Computed properties of RbCsCuBr4 (I-4m2)

This crystal was built from RbKCuBr4 (I-4m2; itself a randomly generated crystal) by replacing K by Cs.

Method
PBEsol: plane-wave DFT, gave the structure
HSE06: hybrid DFT, at the PBEsol geometry
PET-OMat-S: machine-learned potential, relaxed for itself

Computing times, on virtual CPUs of a shared Intel Xeon (Granite Rapids) server
Method | k-points | Work | Runs | Total CPU time
PBEsol | 6×6×6 | 3 cells of 7 atoms, relaxed, some with phonons | 78 | 4.3 h
r2SCAN | 6×6×6 | 3 cells of 7 atoms, relaxed | 22 | 50 min
HSE06 | 4×4×4 | 3 cells of 7 atoms, fixed geometry | 3 | 44 min
PET-OMat-S | n/a | 3 cells of 7 atoms, relaxed, some with phonons and elastic constants | 60 | under 20 s
This crystal was computed as one of a series. A total includes any relaxation, mostly from another method's geometry, and further runs for band edges, spin states, other properties or references, whose cells and meshes can differ.

A machine-learned potential finds that this structure, once disturbed, distorts and gains at least 54 meV per atom. The formation energy's elemental references include the Br2 molecule. Bulk RbCsCuBr4 was computed with parallel spins. At its relaxed geometry under PBEsol, the lower of two antiparallel starts ends within 15 meV per magnetic atom, so the true order is left open.

Structure
The crystal is tetragonal (I-4m2). Its primitive cell in JSON:
{"lattice_angstrom": [[-4.1747, 4.1747, 3.7701], [4.1747, -4.1747, 3.7701], [4.1747, 4.1747, -3.7701]], "species": ["Cs", "Cu", "Br", "Br", "Br", "Br", "Rb"], "fractional": [[0.5, 0.5, 0.0], [0.0, 0.0, 0.0], [0.2023, 0.2023, 0.4046], [0.7977, 0.7977, 0.5954], [0.7977, 0.2023, 0.0], [0.2023, 0.7977, 0.0], [0.25, 0.75, 0.5]]}

Stability
At 0 K, PBEsol finds it unstable, with imaginary vibration at the zone centre (down to 40i cm⁻¹).

Properties
Property | PBEsol | HSE06 | PET-OMat-S
Band gap (eV) | 0.21 | 1.99 | n/a
Formation energy (eV/atom) | −1.172 | n/a | −1.204
Spin moment per atom (μB) | 0.14 | 0.14 | n/a
Volume per atom (Å³) | 37.55 | n/a | 41.38

The PBEsol gap is so narrow that the bands may be crossed or inverted.